Relaxed structures from a DFT study of CNH2 adsorbed on Co/Si-terminated CoSi(100)

They can include metastable forms and reference structures, such as a clean host or a free molecule. Learned potentials proposed many of the starting structures, and made any amorphous part.

A slab (CCo48H2NSi48), relaxed in rev-vdW-DF2 with the first 48 atoms held:
100
Lattice="12.4992 0 0 -3.1248 9.3744 0 0 0 25" pbc="T T F"
Co 0 2.219 6
Co 6.25 2.219 6
Co 3.125 5.344 6
Co 9.374 5.344 6
Co 0 8.469 6
Co 6.25 8.469 6
Si 0.983 0 6.055
Si 7.232 0 6.055
Si 4.107 3.125 6.055
Si 10.357 3.125 6.055
Si 0.983 6.25 6.055
Si 7.232 6.25 6.055
Si 4.687 0.58 6.874
Si 10.937 0.58 6.874
Co 2.468 1.562 6.929
Co 8.718 1.562 6.929
Si 1.562 3.704 6.874
Si 7.812 3.704 6.874
Co -0.657 4.687 6.929
Co 5.593 4.687 6.929
Si -1.562 6.829 6.874
Si 4.687 6.829 6.874
Co 2.468 7.812 6.929
Co 8.718 7.812 6.929
Co 4.687 2.468 8.21
Co 10.937 2.468 8.21
Co 1.562 5.593 8.21
Co 7.812 5.593 8.21
Co -1.562 8.718 8.21
Co 4.687 8.718 8.21
Si 0.58 1.562 8.264
Si 6.829 1.562 8.264
Si 3.704 4.687 8.264
Si 9.954 4.687 8.264
Si 0.58 7.812 8.264
Si 6.829 7.812 8.264
Co 5.344 0 9.139
Co 11.594 0 9.139
Si 3.125 0.983 9.084
Si 9.374 0.983 9.084
Co 2.219 3.125 9.139
Co 8.469 3.125 9.139
Si 0 4.107 9.084
Si 6.25 4.107 9.084
Co -0.906 6.25 9.139
Co 5.344 6.25 9.139
Si 3.125 7.232 9.084
Si 9.374 7.232 9.084
Co 0.012 2.216 10.429
Co 6.263 2.211 10.413
Co 9.374 5.334 10.429
Co 3.133 5.357 10.431
Co 0.007 8.468 10.423
Co 6.276 8.452 10.412
Si 4.13 9.33 10.437
Si 0.984 0.002 10.499
Si 4.107 3.149 10.491
Si 10.36 3.129 10.493
Si 7.229 6.239 10.499
Si 0.978 6.262 10.514
Si 4.669 0.57 11.306
Si 10.956 0.568 11.3
Co 8.777 1.53 11.265
Co 2.486 1.552 11.31
Si 1.562 3.712 11.304
Si 7.795 3.695 11.328
Co -0.653 4.66 11.316
Co 5.597 4.678 11.342
Si -1.56 6.814 11.303
Si 4.677 6.817 11.31
Co 2.461 7.83 11.346
Co 8.735 7.777 11.311
Si 6.901 1.43 12.53
Co 4.741 2.46 12.59
Co 10.962 2.487 12.628
Co 1.601 5.633 12.634
Co 7.842 5.606 12.636
Co -1.509 8.731 12.615
Co 4.744 8.728 12.578
Si 6.866 7.805 12.834
Si 0.607 1.558 12.852
Si 9.944 4.633 12.869
Si 3.727 4.716 12.894
Si 0.634 7.824 12.928
Co 2.209 3.094 13.41
Co -0.926 6.192 13.397
Co 8.473 9.32 13.396
Co 5.342 0.051 13.538
Si 9.476 0.917 13.471
Si 3.161 0.966 13.473
Co 8.384 3.011 13.455
Si 0.091 4.074 13.47
Co 5.276 6.309 13.464
Si 9.468 7.185 13.469
Si 3.174 7.271 13.534
Si 6.258 4.318 13.653
C 6.339 2.486 13.998
N 5.983 1.507 15.043
H 6.797 1.206 15.59
H 5.251 1.85 15.675

A slab (CCo48H2NSi48), relaxed in rev-vdW-DF2 with the first 48 atoms held:
100
Lattice="12.4992 0 0 -3.1248 9.3744 0 0 0 25" pbc="T T F"
Co 0 2.219 6
Co 6.25 2.219 6
Co 3.125 5.344 6
Co 9.374 5.344 6
Co 0 8.469 6
Co 6.25 8.469 6
Si 0.983 0 6.055
Si 7.232 0 6.055
Si 4.107 3.125 6.055
Si 10.357 3.125 6.055
Si 0.983 6.25 6.055
Si 7.232 6.25 6.055
Si 4.687 0.58 6.874
Si 10.937 0.58 6.874
Co 2.468 1.562 6.929
Co 8.718 1.562 6.929
Si 1.562 3.704 6.874
Si 7.812 3.704 6.874
Co -0.657 4.687 6.929
Co 5.593 4.687 6.929
Si -1.562 6.829 6.874
Si 4.687 6.829 6.874
Co 2.468 7.812 6.929
Co 8.718 7.812 6.929
Co 4.687 2.468 8.21
Co 10.937 2.468 8.21
Co 1.562 5.593 8.21
Co 7.812 5.593 8.21
Co -1.562 8.718 8.21
Co 4.687 8.718 8.21
Si 0.58 1.562 8.264
Si 6.829 1.562 8.264
Si 3.704 4.687 8.264
Si 9.954 4.687 8.264
Si 0.58 7.812 8.264
Si 6.829 7.812 8.264
Co 5.344 0 9.139
Co 11.594 0 9.139
Si 3.125 0.983 9.084
Si 9.374 0.983 9.084
Co 2.219 3.125 9.139
Co 8.469 3.125 9.139
Si 0 4.107 9.084
Si 6.25 4.107 9.084
Co -0.906 6.25 9.139
Co 5.344 6.25 9.139
Si 3.125 7.232 9.084
Si 9.374 7.232 9.084
Co 0.015 2.226 10.418
Co 6.263 2.217 10.425
Co 3.135 5.341 10.425
Co 9.386 5.34 10.429
Co 0.012 8.465 10.42
Co 6.259 8.469 10.423
Si 0.984 0.003 10.487
Si 7.233 0.001 10.495
Si 4.104 3.127 10.491
Si 10.36 3.128 10.504
Si 0.985 6.24 10.494
Si 7.231 6.25 10.491
Si 4.691 0.567 11.303
Si 10.94 0.58 11.299
Co 2.487 1.538 11.307
Co 8.741 1.541 11.311
Si 1.569 3.674 11.344
Si 7.815 3.696 11.306
Co -0.643 4.667 11.331
Co 5.606 4.661 11.309
Si -1.565 6.832 11.29
Si 4.69 6.821 11.302
Co 2.484 7.786 11.309
Co 8.727 7.796 11.3
Co 4.734 2.485 12.599
Co 11.006 2.502 12.629
Co 1.585 5.584 12.603
Co 7.849 5.62 12.607
Co -1.511 8.748 12.602
Co 4.733 8.741 12.612
Si 0.627 1.54 12.826
Si 6.861 1.551 12.837
Si 3.733 4.663 12.848
Si 0.619 7.794 12.846
Si 6.859 7.802 12.846
Si 9.964 4.692 12.851
Co 8.46 3.077 13.412
Co 5.333 6.202 13.402
Co -0.947 6.26 13.395
Co 2.224 9.319 13.401
Co 8.46 9.334 13.4
Si 3.237 0.926 13.498
Si 9.475 0.957 13.47
Co 2.272 3.005 13.495
Si 6.34 4.077 13.476
Si 3.212 7.182 13.473
Si 9.451 7.221 13.461
Si -0.051 4.165 13.59
C 1.138 3.456 14.846
N 1.105 3.382 16.164
H 1.882 2.978 16.687
H 0.313 3.719 16.711

A slab (CCo48H2NSi48), relaxed in rev-vdW-DF2 with the first 48 atoms held:
100
Lattice="12.4992 0 0 -3.1248 9.3744 0 0 0 25" pbc="T T F"
Co 0 2.219 6
Co 6.25 2.219 6
Co 3.125 5.344 6
Co 9.374 5.344 6
Co 0 8.469 6
Co 6.25 8.469 6
Si 0.983 0 6.055
Si 7.232 0 6.055
Si 4.107 3.125 6.055
Si 10.357 3.125 6.055
Si 0.983 6.25 6.055
Si 7.232 6.25 6.055
Si 4.687 0.58 6.874
Si 10.937 0.58 6.874
Co 2.468 1.562 6.929
Co 8.718 1.562 6.929
Si 1.562 3.704 6.874
Si 7.812 3.704 6.874
Co -0.657 4.687 6.929
Co 5.593 4.687 6.929
Si -1.562 6.829 6.874
Si 4.687 6.829 6.874
Co 2.468 7.812 6.929
Co 8.718 7.812 6.929
Co 4.687 2.468 8.21
Co 10.937 2.468 8.21
Co 1.562 5.593 8.21
Co 7.812 5.593 8.21
Co -1.562 8.718 8.21
Co 4.687 8.718 8.21
Si 0.58 1.562 8.264
Si 6.829 1.562 8.264
Si 3.704 4.687 8.264
Si 9.954 4.687 8.264
Si 0.58 7.812 8.264
Si 6.829 7.812 8.264
Co 5.344 0 9.139
Co 11.594 0 9.139
Si 3.125 0.983 9.084
Si 9.374 0.983 9.084
Co 2.219 3.125 9.139
Co 8.469 3.125 9.139
Si 0 4.107 9.084
Si 6.25 4.107 9.084
Co -0.906 6.25 9.139
Co 5.344 6.25 9.139
Si 3.125 7.232 9.084
Si 9.374 7.232 9.084
Co 0.011 2.216 10.425
Co 6.261 2.215 10.429
Co 3.135 5.344 10.423
Co 9.387 5.34 10.42
Co 0.014 8.467 10.425
Co 6.264 8.475 10.418
Si 0.98 0.002 10.491
Si 7.235 0.003 10.504
Si 4.106 3.126 10.491
Si 10.36 3.115 10.494
Si 0.983 6.251 10.495
Si 7.234 6.253 10.487
Si 10.943 0.55 11.344
Si 4.69 0.572 11.306
Co 2.481 1.537 11.309
Co 8.731 1.542 11.331
Si 1.565 3.696 11.302
Si 7.81 3.707 11.29
Co -0.64 4.661 11.309
Co 5.602 4.671 11.3
Si -1.558 6.817 11.303
Si 4.691 6.83 11.299
Co 2.492 7.791 11.311
Co 8.736 7.788 11.307
Co 4.724 2.496 12.607
Co 10.96 2.459 12.603
Co 1.608 5.616 12.612
Co 7.864 5.624 12.602
Co -1.516 8.735 12.599
Co 4.756 8.751 12.629
Si 0.608 1.538 12.848
Si 3.734 4.677 12.846
Si 9.994 4.67 12.846
Si 0.612 7.801 12.837
Si 6.877 7.789 12.825
Si 6.84 1.567 12.851
Co 2.208 3.078 13.402
Co 8.428 3.135 13.395
Co -0.9 6.194 13.4
Co 5.335 6.209 13.4
Co 2.21 9.327 13.412
Si 3.215 0.953 13.476
Si 0.087 4.057 13.473
Si 6.326 4.097 13.461
Si 3.226 7.207 13.47
Si 9.487 7.175 13.498
Co 8.522 9.254 13.496
Si 9.324 1.041 13.591
C 10.508 0.323 14.845
N 10.47 0.237 16.163
H 9.675 0.569 16.709
H 8.119 9.2 16.685

A slab (CCo48H2NSi48), relaxed in rev-vdW-DF2 with the first 48 atoms held:
100
Lattice="12.4992 0 0 -3.1248 9.3744 0 0 0 25" pbc="T T F"
Co 0 2.219 6
Co 6.25 2.219 6
Co 3.125 5.344 6
Co 9.374 5.344 6
Co 0 8.469 6
Co 6.25 8.469 6
Si 0.983 0 6.055
Si 7.232 0 6.055
Si 4.107 3.125 6.055
Si 10.357 3.125 6.055
Si 0.983 6.25 6.055
Si 7.232 6.25 6.055
Si 4.687 0.58 6.874
Si 10.937 0.58 6.874
Co 2.468 1.562 6.929
Co 8.718 1.562 6.929
Si 1.562 3.704 6.874
Si 7.812 3.704 6.874
Co -0.657 4.687 6.929
Co 5.593 4.687 6.929
Si -1.562 6.829 6.874
Si 4.687 6.829 6.874
Co 2.468 7.812 6.929
Co 8.718 7.812 6.929
Co 4.687 2.468 8.21
Co 10.937 2.468 8.21
Co 1.562 5.593 8.21
Co 7.812 5.593 8.21
Co -1.562 8.718 8.21
Co 4.687 8.718 8.21
Si 0.58 1.562 8.264
Si 6.829 1.562 8.264
Si 3.704 4.687 8.264
Si 9.954 4.687 8.264
Si 0.58 7.812 8.264
Si 6.829 7.812 8.264
Co 5.344 0 9.139
Co 11.594 0 9.139
Si 3.125 0.983 9.084
Si 9.374 0.983 9.084
Co 2.219 3.125 9.139
Co 8.469 3.125 9.139
Si 0 4.107 9.084
Si 6.25 4.107 9.084
Co -0.906 6.25 9.139
Co 5.344 6.25 9.139
Si 3.125 7.232 9.084
Si 9.374 7.232 9.084
Co -0.011 2.212 10.443
Co 6.262 2.211 10.426
Co 3.133 5.34 10.422
Co 9.386 5.337 10.42
Co 0.019 8.469 10.425
Co 6.265 8.472 10.428
Si 0.985 0.002 10.492
Si 7.234 0.003 10.495
Si 4.106 3.122 10.49
Si 10.352 3.109 10.515
Si 0.985 6.251 10.492
Si 7.234 6.252 10.472
Si 4.696 0.574 11.305
Si 10.945 0.589 11.311
Co 2.486 1.538 11.306
Si 1.562 3.695 11.304
Si 7.808 3.694 11.303
Co -0.632 4.652 11.315
Co 5.601 4.664 11.294
Si -1.542 6.831 11.29
Si 4.688 6.811 11.299
Co 2.487 7.793 11.311
Co 8.744 7.787 11.295
Co 8.738 1.537 11.376
Co 4.738 2.502 12.611
Co 1.605 5.616 12.609
Co 7.845 5.629 12.586
Co -1.499 8.738 12.607
Co 4.708 8.702 12.613
Si 9.972 4.772 12.725
Si 0.631 1.551 12.837
Si 6.856 1.573 12.824
Co 10.959 2.498 12.755
Si 3.73 4.678 12.842
Si 6.889 7.723 12.822
Si 0.621 7.8 12.845
Co 2.214 3.078 13.405
Co 8.482 3.2 13.447
Co -0.91 6.203 13.411
Co 5.32 6.195 13.422
Co 2.215 9.337 13.412
Co 8.505 9.301 13.374
Si 9.439 0.636 13.468
Si 3.226 0.958 13.478
Si 0.106 4.084 13.502
Si 6.319 4.106 13.462
Si 3.195 7.186 13.481
Si 9.484 7.202 13.479
C 9.864 2.179 14.302
N 9.49 2.99 15.353
H 10.091 3.787 15.587
H 8.985 2.591 16.145

A slab (CCo48H2NSi48), relaxed in rev-vdW-DF2 with the first 48 atoms held:
100
Lattice="12.4992 0 0 -3.1248 9.3744 0 0 0 25" pbc="T T F"
Co 0 2.219 6
Co 6.25 2.219 6
Co 3.125 5.344 6
Co 9.374 5.344 6
Co 0 8.469 6
Co 6.25 8.469 6
Si 0.983 0 6.055
Si 7.232 0 6.055
Si 4.107 3.125 6.055
Si 10.357 3.125 6.055
Si 0.983 6.25 6.055
Si 7.232 6.25 6.055
Si 4.687 0.58 6.874
Si 10.937 0.58 6.874
Co 2.468 1.562 6.929
Co 8.718 1.562 6.929
Si 1.562 3.704 6.874
Si 7.812 3.704 6.874
Co -0.657 4.687 6.929
Co 5.593 4.687 6.929
Si -1.562 6.829 6.874
Si 4.687 6.829 6.874
Co 2.468 7.812 6.929
Co 8.718 7.812 6.929
Co 4.687 2.468 8.21
Co 10.937 2.468 8.21
Co 1.562 5.593 8.21
Co 7.812 5.593 8.21
Co -1.562 8.718 8.21
Co 4.687 8.718 8.21
Si 0.58 1.562 8.264
Si 6.829 1.562 8.264
Si 3.704 4.687 8.264
Si 9.954 4.687 8.264
Si 0.58 7.812 8.264
Si 6.829 7.812 8.264
Co 5.344 0 9.139
Co 11.594 0 9.139
Si 3.125 0.983 9.084
Si 9.374 0.983 9.084
Co 2.219 3.125 9.139
Co 8.469 3.125 9.139
Si 0 4.107 9.084
Si 6.25 4.107 9.084
Co -0.906 6.25 9.139
Co 5.344 6.25 9.139
Si 3.125 7.232 9.084
Si 9.374 7.232 9.084
Co -0.004 2.214 10.441
Co 6.253 2.214 10.416
Co 3.135 5.339 10.424
Co 9.389 5.34 10.425
Co 0.012 8.472 10.422
Co 6.266 8.471 10.43
Si 0.982 0.006 10.496
Si 7.232 0.001 10.491
Si 4.107 3.124 10.496
Si 10.355 3.114 10.519
Si 0.982 6.252 10.49
Si 7.234 6.254 10.483
Si 4.693 0.575 11.3
Si 10.945 0.584 11.308
Co 2.489 1.544 11.312
Co 8.739 1.542 11.33
Si 1.563 3.699 11.306
Si 7.812 3.695 11.284
Co -0.65 4.657 11.328
Co 5.612 4.655 11.313
Si -1.55 6.841 11.291
Si 4.693 6.811 11.302
Co 2.484 7.789 11.305
Co 8.74 7.79 11.303
Co 4.75 2.495 12.618
Co 1.623 5.632 12.602
Co 7.847 5.604 12.594
Co -1.512 8.75 12.616
Co 4.721 8.721 12.602
Si 0.638 1.541 12.845
Si 6.871 1.565 12.837
Co 11.023 2.504 12.755
Si 3.74 4.676 12.834
Si 9.969 4.786 12.809
Si 0.623 7.818 12.85
Si 6.874 7.762 12.829
Co 2.218 3.089 13.413
Co 8.555 3.086 13.434
Co -0.909 6.233 13.4
Co 5.345 6.186 13.411
Co 2.226 9.339 13.394
Co 8.442 9.336 13.409
Si 9.415 0.834 13.468
Si 3.232 0.96 13.482
Si 0.131 4.13 13.489
Si 6.367 4.061 13.488
Si 3.219 7.2 13.473
Si 9.467 7.228 13.486
C 10.079 2.709 14.391
N 10.525 2.804 15.645
H 11.515 2.714 15.876
H 9.878 2.943 16.419
